Relaxed surfaces of MnCo5Al6 (Cmmm)

Miller indices refer to the conventional cell with roughly a = 4.0 Å, b = 12.1 Å, c = 5.8 Å. A slab's termination, or an adsorbate's site, needn't be the most stable one. Unless it was free, the lattice is the bulk crystal's, which may come from another functional.

A (100) slab (36 Al, 30 Co and 6 Mn atoms, net moment 14 μB), relaxed in r2SCAN:
72
Lattice="5.8424 0 0 0 12.0533 0 0 0 24.3073" pbc="T T F"
Mn 0 0 6.789
Co 2.921 0 7.006
Al 1.547 6.027 6.983
Al 4.295 6.027 6.983
Al 1.5 2.117 7.118
Al 4.343 2.117 7.118
Al 1.5 9.936 7.118
Al 4.343 9.936 7.118
Co 2.921 4.048 7.195
Co 2.921 8.005 7.195
Co 0 4.113 7.274
Co 0 7.94 7.274
Al 1.524 0 9.016
Al 4.319 0 9.016
Mn 0 6.027 9.071
Co 0 1.955 9.197
Co 2.921 1.986 9.168
Al 1.513 3.96 9.168
Al 4.33 3.96 9.168
Co 2.921 6.027 9.167
Al 1.513 8.093 9.168
Al 4.33 8.093 9.168
Co 0 10.098 9.197
Co 2.921 10.067 9.168
Mn 0 0 11.084
Co 2.921 0 11.108
Al 1.5 2.064 11.149
Al 4.343 2.064 11.149
Al 1.5 9.989 11.149
Al 4.343 9.989 11.149
Co 2.921 4.034 11.178
Co 0 4.067 11.175
Al 1.538 6.027 11.162
Al 4.304 6.027 11.162
Co 0 7.986 11.175
Co 2.921 8.02 11.178
Al 1.538 0 13.146
Al 4.304 0 13.146
Co 0 1.96 13.133
Co 2.921 1.993 13.129
Co 0 10.094 13.133
Co 2.921 10.06 13.129
Al 1.5 3.963 13.158
Al 4.343 3.963 13.158
Mn 0 6.027 13.224
Co 2.921 6.027 13.199
Al 1.5 8.091 13.158
Al 4.343 8.091 13.158
Co 2.921 0 15.14
Al 1.513 2.066 15.139
Al 4.33 2.066 15.139
Co 2.921 4.041 15.139
Co 0 4.071 15.11
Co 0 7.982 15.11
Co 2.921 8.013 15.139
Al 1.513 9.987 15.139
Al 4.33 9.987 15.139
Mn 0 0 15.236
Al 1.524 6.027 15.292
Al 4.319 6.027 15.292
Co 0 1.914 17.033
Co 0 10.14 17.033
Co 2.921 1.978 17.112
Co 2.921 10.075 17.112
Al 1.5 3.91 17.189
Al 4.343 3.91 17.189
Al 1.5 8.144 17.189
Al 4.343 8.144 17.189
Al 1.547 0 17.325
Al 4.295 0 17.325
Co 2.921 6.027 17.301
Mn 0 6.027 17.518

A (010) slab (12 Al, 10 Co and 2 Mn atoms, net moment 4.4 μB), relaxed in r2SCAN with the first 8 atoms held:
24
Lattice="4.0109 0 0 0 5.8424 0 0 0 24.3712" pbc="T T F"
Mn 0 0 11.205
Al 2.005 1.552 11.205
Co 0 2.921 11.205
Al 2.005 4.291 11.205
Co 2.005 0 13.167
Co 2.005 2.921 13.205
Al 0 1.497 13.268
Al 0 4.345 13.268
Co 0 0 7.206
Al 2.005 1.45 7.196
Co 0 2.921 7.168
Al 2.005 4.392 7.196
Al 0 1.502 9.108
Al 0 4.34 9.108
Co 2.005 2.921 9.214
Co 2.005 0 9.307
Co 0 0 15.212
Al 2.005 1.458 15.204
Co 0 2.921 15.19
Al 2.005 4.385 15.204
Al 0 1.545 17.199
Co 2.005 2.921 17.178
Al 0 4.297 17.199
Mn 2.005 0 17.523

A (132) slab (36 Al, 30 Co and 6 Mn atoms, net moment 15.3 μB), relaxed in r2SCAN:
72
Lattice="8.5157 0 0 2.8483 8.1464 0 0 0 24.5856" pbc="T T F"
Mn 8.516 4.071 7.045
Al 4.174 6.112 7.022
Al 7.115 6.201 6.956
Co 0.016 0.035 7.225
Co 5.623 0.012 7.243
Al 1.507 1.979 7.201
Al 7.013 1.972 7.231
Al 4.249 2.072 7.205
Al 9.977 6.208 7.2
Co 2.775 4.088 7.322
Co 5.705 8.1 7.304
Co 5.724 4.14 7.35
Mn 5.701 6.1 9.134
Al 7.057 0 9.165
Al 1.41 0.063 9.179
Co 8.477 6.111 9.248
Al 4.293 0.069 9.261
Co 2.821 2.047 9.282
Co 5.672 2.047 9.292
Co 8.529 2.03 9.261
Al 4.21 4.021 9.263
Al 7.139 4.006 9.293
Al 1.432 4.091 9.279
Co 2.874 6.151 9.309
Al 4.219 2.017 11.242
Al 7.106 2.082 11.219
Co 5.718 0.017 11.296
Al 1.452 2.074 11.293
Co 5.683 4.047 11.297
Co 8.516 4.048 11.281
Co 2.844 4.058 11.293
Al 4.29 6.026 11.31
Al 9.894 6.032 11.269
Al 7.127 6.097 11.305
Mn 2.839 8.12 11.264
Co 5.649 8.118 11.259
Co 2.882 2.006 13.326
Mn 5.691 2.004 13.321
Co 8.48 1.961 13.29
Al 9.919 4.027 13.28
Al 4.241 4.098 13.275
Al 7.152 4.093 13.316
Co 2.847 6.077 13.288
Co 5.686 6.067 13.293
Co 8.53 6.076 13.305
Al 4.311 8.107 13.344
Al 7.078 8.051 13.292
Al 9.94 8.043 13.367
Al 1.389 1.909 15.324
Co 5.656 3.973 15.277
Co 8.569 4.014 15.338
Al 7.099 6.034 15.306
Al 4.321 6.104 15.322
Al 9.907 6.118 15.292
Co 2.858 8.078 15.294
Co 5.709 8.078 15.303
Co 8.517 8.095 15.325
Al 4.272 1.915 15.406
Al 7.141 1.978 15.421
Mn 2.829 4.024 15.451
Co 2.807 5.985 17.235
Co 2.825 2.025 17.282
Co 8.575 1.966 17.342
Co 5.755 6.037 17.263
Al 7.185 0.006 17.354
Co 5.666 1.943 17.361
Al 7.069 3.917 17.385
Al 4.281 8.052 17.38
Al 7.023 8.145 17.384
Mn 8.53 6.053 17.541
Al 1.415 3.924 17.63
Al 4.356 4.012 17.564

A (110) slab (36 Al, 30 Co and 6 Mn atoms, net moment 11.6 μB), relaxed in r2SCAN:
72
Lattice="5.8424 0 0 0 12.7031 0 0 0 25.6972" pbc="T T F"
Mn 0 12.276 6.906
Co 2.921 12.575 7.171
Al 1.475 1.833 7.767
Al 4.368 1.833 7.767
Al 1.418 8.428 7.881
Al 4.424 8.428 7.881
Co 2.921 3.711 8.389
Co 2.921 10.233 8.357
Co 0 3.739 8.491
Co 0 10.231 8.546
Al 1.52 5.672 8.829
Al 4.323 5.672 8.829
Al 1.521 12.083 9.063
Al 4.321 12.083 9.063
Co 0 7.543 9.646
Co 2.921 7.553 9.562
Co 2.921 1.233 9.732
Co 0 1.199 9.764
Al 1.521 3.097 10.279
Al 4.321 3.097 10.279
Al 1.528 9.473 10.315
Al 4.314 9.473 10.315
Mn 0 5.076 10.822
Co 2.921 5.101 10.878
Mn 0 11.404 10.972
Co 2.921 11.422 10.985
Al 1.496 0.677 11.621
Al 4.346 0.677 11.621
Al 1.502 7.034 11.567
Al 4.341 7.034 11.567
Co 0 2.605 12.231
Co 2.921 2.56 12.215
Co 0 8.931 12.24
Co 2.921 8.891 12.235
Al 1.548 4.474 12.796
Al 4.294 4.474 12.796
Al 1.548 10.782 12.901
Al 4.294 10.782 12.901
Co 0 6.325 13.457
Co 2.921 6.364 13.462
Co 0 12.65 13.467
Co 2.921 12.695 13.482
Al 1.496 1.876 14.076
Al 4.346 1.876 14.076
Al 1.502 8.221 14.13
Al 4.341 8.221 14.13
Co 2.921 3.834 14.712
Mn 0 3.852 14.725
Co 2.921 10.154 14.819
Mn 0 10.18 14.875
Al 1.528 5.783 15.382
Al 4.314 5.783 15.382
Al 1.521 12.159 15.418
Al 4.321 12.159 15.418
Co 0 1.353 15.933
Co 2.921 1.319 15.965
Co 0 7.712 16.051
Co 2.921 7.703 16.135
Al 1.521 3.172 16.634
Al 4.321 3.172 16.634
Al 1.52 9.584 16.868
Al 4.323 9.584 16.868
Co 0 5.025 17.151
Co 0 11.516 17.206
Co 2.921 5.022 17.34
Co 2.921 11.545 17.309
Al 1.418 6.827 17.816
Al 4.424 6.827 17.816
Al 1.475 0.719 17.93
Al 4.368 0.719 17.93
Co 2.921 2.681 18.527
Mn 0 2.979 18.791
